Relaxed structures: Fm-3m Al(110) on Pnma PbBi2S4(001)

4 cells of Al(110) on 1 of PbBi2S4(001), with [001] along [010]; the film is strained by +4.5% and +2.6% in the plane and −2.1% along its normal. The learned potential PET-MAD placed the film on the substrate, for up to three pairs of terminations. DFT then relaxed up to 6 Å on each side of the interface, with the rest of the substrate held and the rest of the film rigid, and the same atoms of each slab alone.

The interface (Al36Bi16Pb8S32), relaxed in r2SCAN+rVV10:
92
Lattice="4.0817 0 0 0 11.7526 0 0 0 56" pbc="T T F"
S 1.02 11.451 7.553
S 3.063 3.12 7.805
Pb 1.024 8.902 8.758
Bi 3.062 0.795 8.953
Bi 1.026 4.331 9.314
S 3.059 6.433 9.267
S 3.061 9.724 10.514
S 1.018 1.959 10.885
Bi 3.064 6.978 11.925
S 1.022 5.214 12.029
Bi 1.02 10.943 12.344
Pb 3.061 2.912 12.891
S 1.02 8.674 13.584
S 3.061 0.205 13.776
S 3.061 6.081 14.843
S 1.02 2.798 15.035
Pb 3.061 8.789 15.728
Bi 1.02 5.085 16.361
Bi 3.061 1.201 16.525
S 1.02 11.126 16.613
S 1.02 7.811 17.762
S 3.061 3.942 18.12
S 3.061 0.627 19.268
Bi 1.02 10.552 19.357
Bi 3.061 6.668 19.521
Pb 1.02 2.964 20.154
S 3.061 8.954 20.847
S 1.02 5.671 21.039
S 1.02 11.547 22.106
S 3.061 3.078 22.298
Pb 1.02 8.84 22.991
Bi 3.061 0.791 23.624
Bi 1.02 4.675 23.788
S 3.061 6.503 23.877
S 3.061 9.818 25.025
S 1.02 1.934 25.383
S 1.02 5.25 26.531
Bi 3.061 7.077 26.62
Bi 1.02 10.961 26.784
Pb 3.061 2.912 27.417
S 1.02 8.674 28.11
S 3.061 0.205 28.302
S 3.061 6.081 29.369
S 1.02 2.798 29.561
Pb 3.061 8.789 30.254
Bi 1.035 5.08 30.844
Bi 3.053 1.035 31.038
S 1.024 11.094 31.313
S 1.063 7.748 32.208
S 3.049 4.198 32.751
Bi 2.984 6.812 33.855
S 3.053 0.914 33.97
Pb 1.134 3.035 34.582
Bi 1.188 10.927 34.736
S 1.069 5.784 35.478
S 2.97 9.025 35.572
Al 1.752 0.01 37.499
Al 1.821 2.855 37.591
Al 1.834 5.798 37.617
Al 1.932 8.699 37.61
Al 3.829 1.391 38.832
Al 3.857 4.33 38.841
Al 3.911 10.23 38.847
Al 3.917 7.261 38.883
Al 1.819 2.865 40.34
Al 1.842 11.706 40.339
Al 1.85 5.78 40.397
Al 1.855 8.761 40.386
Al 3.876 1.41 41.72
Al 3.88 4.314 41.728
Al 3.891 7.27 41.74
Al 3.885 10.241 41.726
Al 1.843 2.873 43.182
Al 1.843 5.811 43.182
Al 1.843 8.749 43.182
Al 1.843 11.688 43.182
Al 3.881 1.401 44.582
Al 3.881 4.34 44.582
Al 3.881 7.278 44.582
Al 3.881 10.216 44.582
Al 1.842 2.87 45.909
Al 1.842 5.808 45.909
Al 1.842 8.746 45.909
Al 1.842 11.684 45.909
Al 3.883 1.397 47.383
Al 3.883 4.335 47.383
Al 3.883 7.273 47.383
Al 3.883 10.211 47.383
Al 1.842 2.864 48.616
Al 1.842 5.802 48.616
Al 1.842 8.74 48.616
Al 1.842 11.678 48.616

The strained slab of Fm-3m Al(110) alone (Al36), relaxed in r2SCAN+rVV10:
36
Lattice="4.0817 0 0 0 11.7526 0 0 0 24" pbc="T T F"
Al 1.852 2.885 6.37
Al 1.852 5.823 6.37
Al 1.852 8.761 6.37
Al 1.852 11.699 6.37
Al 3.893 1.416 7.627
Al 3.893 4.354 7.627
Al 3.893 7.292 7.628
Al 3.893 10.23 7.627
Al 1.853 2.886 9.129
Al 1.853 5.825 9.129
Al 1.853 8.763 9.129
Al 1.853 11.701 9.129
Al 3.894 1.418 10.512
Al 3.894 4.356 10.512
Al 3.894 7.294 10.512
Al 3.894 10.233 10.512
Al 1.854 2.889 11.994
Al 1.854 5.827 11.994
Al 1.854 8.766 11.994
Al 1.854 11.704 11.994
Al 3.892 1.418 13.394
Al 3.892 4.356 13.394
Al 3.892 7.294 13.394
Al 3.892 10.232 13.394
Al 1.852 2.886 14.721
Al 1.852 5.824 14.721
Al 1.852 8.762 14.721
Al 1.852 11.701 14.721
Al 3.893 1.413 16.195
Al 3.893 4.351 16.195
Al 3.893 7.289 16.195
Al 3.893 10.227 16.195
Al 1.853 2.88 17.428
Al 1.853 5.818 17.428
Al 1.853 8.756 17.428
Al 1.853 11.694 17.428
